Relaxed point defects in Mg2Cd3Se5 (I-4m2)

Each is one defect in a periodic cell, named by the atoms that it adds and removes. Nearby atoms may have rearranged, and its site needn't be the most stable one. Unless it was free, the lattice is the bulk crystal's, which may come from another functional.

Na in place of one Mg atom (Cd15Mg9NaSe25, charge +1), relaxed in r2SCAN+rVV10:
50
Lattice="8.5453 4.2727 0 4.2727 -8.5453 0 2.1363 2.1363 -15.013" pbc="T T T"
Cd 6.438 -2.011 -14.978
Cd 10.727 -2.06 -14.914
Cd 10.897 2.089 -14.895
Cd 14.51 -2.071 -14.716
Se 10.714 -4.25 -13.455
Se 6.427 -4.175 -13.43
Se 6.384 0.115 -13.431
Se 10.701 4.291 -13.431
Se 10.789 0.023 -13.306
Mg 8.553 0.022 -12.055
Mg 8.586 -4.256 -12.048
Mg 4.283 0.064 -12.013
Mg 8.541 4.255 -12.007
Mg 12.899 0.044 -11.9
Se 8.508 -2.123 -10.653
Se 12.847 -2.156 -10.6
Se 4.266 -2.056 -10.59
Se 8.516 2.133 -10.619
Se 4.236 2.175 -10.633
Cd 10.662 -2.176 -9.132
Cd 6.4 -2.112 -9.062
Cd 6.359 2.04 -9.117
Cd 10.648 2.156 -9.087
Cd 6.43 -6.5 -9.046
Se 10.647 -4.355 -7.597
Se 6.346 -4.315 -7.573
Se 10.544 -0.02 -7.621
Se 2.137 -0.044 -7.463
Se 6.387 -0.005 -7.462
Cd 8.513 -3.838 -6.27
Cd 4.137 -4.466 -6.139
Cd 8.492 4.152 -6.014
Cd 4.271 -0.278 -5.949
Cd 8.536 0.003 -5.921
Se 12.447 -2.258 -4.621
Se 4.359 -2.432 -4.478
Se 8.429 -2.142 -4.355
Se 8.524 2.116 -4.348
Se 4.102 1.451 -3.859
Na 5.988 -5.858 -3.158
Mg 2.246 -2.137 -3.134
Mg 10.586 -2.051 -2.991
Mg 6.333 -2.066 -2.889
Mg 6.467 2.06 -2.819
Se 2.817 0.271 -2.156
Se 10.656 -4.228 -1.606
Se 10.757 0.091 -1.575
Se 6.665 -0.008 -1.432
Se 6.473 -4.012 -1.338
Cd 4.48 0.053 -0.009

Na in place of one Mg atom (Cd30Mg19NaSe50, charge -1), relaxed in r2SCAN+rVV10:
100
Lattice="12.818 -4.2727 0 -4.2727 -12.818 0 2.1363 2.1363 -15.013" pbc="T T T"
Cd 2.115 -10.707 -15.003
Cd 10.7 -10.658 -15.003
Cd 2.117 -6.385 -15.009
Cd 10.694 -6.409 -15.009
Cd 2.135 -2.134 -15.004
Cd 6.395 -2.133 -15.009
Cd 2.154 2.113 -15.006
Se 10.675 -12.818 -13.453
Se 2.139 -8.544 -13.457
Se 6.417 -4.278 -13.452
Se 6.412 -12.82 -13.443
Se 6.408 -8.547 -13.45
Se 10.665 -8.52 -13.42
Se 2.155 -4.254 -13.421
Se 10.682 -4.268 -13.447
Se 2.119 -0.017 -13.415
Se 6.426 -0.025 -13.418
Mg 0 -8.546 -12.054
Mg 4.285 -12.824 -12.022
Mg 8.554 -12.821 -12.035
Mg 4.266 -8.539 -12.048
Mg 8.534 -8.541 -12.027
Mg 0.002 -4.267 -12.042
Mg 4.287 -4.258 -12.03
Mg 8.548 -4.275 -12.04
Mg 12.808 -4.274 -12.017
Mg 4.272 0.003 -12.034
Se 8.549 -14.952 -10.61
Se -0.002 -10.676 -10.621
Se 4.269 -10.672 -10.634
Se 8.546 -10.681 -10.622
Se -0.003 -6.408 -10.632
Se 4.282 -6.402 -10.633
Se 8.53 -6.406 -10.622
Se 12.815 -6.414 -10.611
Se 4.277 -2.131 -10.611
Se 8.559 -2.148 -10.622
Cd 2.136 -10.681 -9.061
Cd 6.401 -10.67 -9.073
Cd 10.685 -10.691 -9.06
Cd 2.14 -6.398 -9.082
Cd 6.402 -6.407 -9.055
Cd 10.67 -6.423 -9.07
Cd 2.137 -2.128 -9.054
Cd 6.42 -2.146 -9.067
Cd -2.131 -10.681 -9.04
Cd 10.686 -2.136 -9.046
Se 2.153 -12.831 -7.536
Se 6.392 -12.798 -7.533
Se 10.681 -8.551 -7.512
Se -2.135 -8.538 -7.502
Se 2.16 -8.527 -7.54
Se 6.415 -8.541 -7.509
Se 2.134 -4.275 -7.516
Se 6.4 -4.276 -7.506
Se 10.657 -4.293 -7.531
Se 2.135 -0.005 -7.502
Cd 0.022 -12.802 -5.957
Cd 4.272 -12.817 -5.959
Cd 8.525 -12.835 -5.956
Cd 0.026 -8.566 -5.962
Cd 4.272 -8.559 -5.958
Cd 8.549 -8.543 -5.951
Cd 0 -4.274 -5.954
Cd 4.265 -4.278 -5.952
Cd 8.542 -4.261 -5.955
Cd 12.794 -4.253 -5.958
Se 8.392 -14.954 -4.462
Se 0.155 -10.683 -4.464
Se 4.34 -10.686 -4.395
Se 8.573 -10.675 -4.404
Se 0.003 -6.411 -4.408
Se 4.275 -6.421 -4.397
Se 8.545 -6.4 -4.396
Se 0 -2.136 -4.407
Se 4.247 -2.145 -4.405
Se 8.48 -2.131 -4.395
Mg 6.359 -14.94 -2.996
Na -2.135 -10.674 -2.975
Mg 2.188 -10.694 -2.997
Mg 6.457 -10.687 -2.968
Mg 10.697 -10.628 -2.956
Mg 2.129 -6.452 -2.984
Mg 6.41 -6.407 -2.976
Mg 10.691 -6.361 -2.983
Mg 2.124 -2.183 -2.955
Mg 6.363 -2.127 -2.968
Se 2.141 -8.569 -1.55
Se 6.42 -8.542 -1.557
Se 10.686 -8.477 -1.558
Se 2.13 -4.335 -1.558
Se 6.398 -4.273 -1.556
Se -2.137 -12.967 -1.492
Se 2.134 -12.818 -1.546
Se 6.41 -12.815 -1.546
Se -2.138 -8.388 -1.491
Se 10.675 -4.245 -1.548
Cd 4.272 -12.822 -0.001
Cd 4.274 -8.549 -0.004
Cd 8.542 -4.271 0
